Relaxed structures: I41/amd Sn(101) on P63/mmc Zr2InN(0001)

2 cells of Sn(101) on 4 of Zr2InN(0001), with [010] along [1-100]; the film is strained by −1.2% and −2.5% in the plane and +2.1% along its normal. The learned potential PET-MAD placed the film on the substrate, for up to three pairs of terminations. DFT then relaxed up to 6 Å on each side of the interface, with the rest of the substrate held and the rest of the film rigid, and the same atoms of each slab alone.

The interface (In8N8Sn20Zr16), relaxed in r2SCAN+rVV10:
52
Lattice="0 5.6905 0 -6.5708 0 0 0 0 40.32" pbc="T T F"
In -3.29 1.886 6.766
In -0.005 1.886 6.766
In -4.933 4.731 6.766
In -1.647 4.731 6.766
Zr -4.931 0.948 9.261
Zr -1.645 0.948 9.261
Zr -3.288 3.793 9.261
Zr -0.003 3.793 9.261
N -3.286 0 10.483
N 0 0 10.483
N -4.928 2.845 10.483
N -1.643 2.845 10.483
Zr -3.285 1.897 11.753
Zr 0 1.897 11.753
Zr -4.928 4.742 11.753
Zr -1.643 4.742 11.753
In -4.928 0.948 14.222
In -1.643 0.948 14.222
In -3.285 3.794 14.222
In 0 3.794 14.222
Zr -6.569 1.897 16.69
Zr -3.286 1.896 16.688
Zr -4.928 4.742 16.689
Zr -1.644 4.742 16.688
N -3.288 0.003 17.934
N 0 0.003 17.93
N -1.642 2.848 17.929
N -4.927 2.85 17.933
Zr -1.646 0.948 19.205
Zr -4.93 0.955 19.21
Zr -3.28 3.793 19.207
Zr -0.002 3.797 19.205
Sn -6.549 1.91 21.619
Sn -3.244 1.901 21.616
Sn -4.973 4.754 21.585
Sn -1.668 4.752 21.645
Sn -4.483 4.761 24.437
Sn -3.826 1.917 24.522
Sn -0.27 1.925 24.535
Sn -1.355 4.769 24.649
Sn -2.442 1.942 27.127
Sn -5.727 4.788 27.127
Sn -6.133 1.942 27.934
Sn -2.848 4.787 27.934
Sn -3.906 1.94 29.928
Sn -0.62 4.785 29.928
Sn -1.049 1.942 30.888
Sn -4.334 4.787 30.888
Sn -5.19 1.937 32.744
Sn -1.904 4.782 32.744
Sn -2.349 1.939 33.663
Sn -5.635 4.784 33.663

The strained slab of I41/amd Sn(101) alone (Sn20), relaxed in r2SCAN+rVV10:
20
Lattice="0 5.6905 0 -6.5708 0 0 0 0 25.6" pbc="T T F"
Sn -6.231 1.918 6.614
Sn -2.946 4.763 6.614
Sn -3.395 1.918 7.603
Sn -0.11 4.763 7.603
Sn -0.959 1.918 9.392
Sn -4.245 4.763 9.392
Sn -4.692 1.918 10.405
Sn -1.407 4.763 10.405
Sn -2.448 1.921 12.393
Sn -5.733 4.766 12.393
Sn -6.139 1.921 13.2
Sn -2.853 4.766 13.2
Sn -3.912 1.919 15.193
Sn -0.626 4.764 15.193
Sn -1.055 1.92 16.153
Sn -4.34 4.766 16.153
Sn -5.195 1.915 18.009
Sn -1.91 4.761 18.009
Sn -2.355 1.917 18.928
Sn -5.641 4.762 18.928
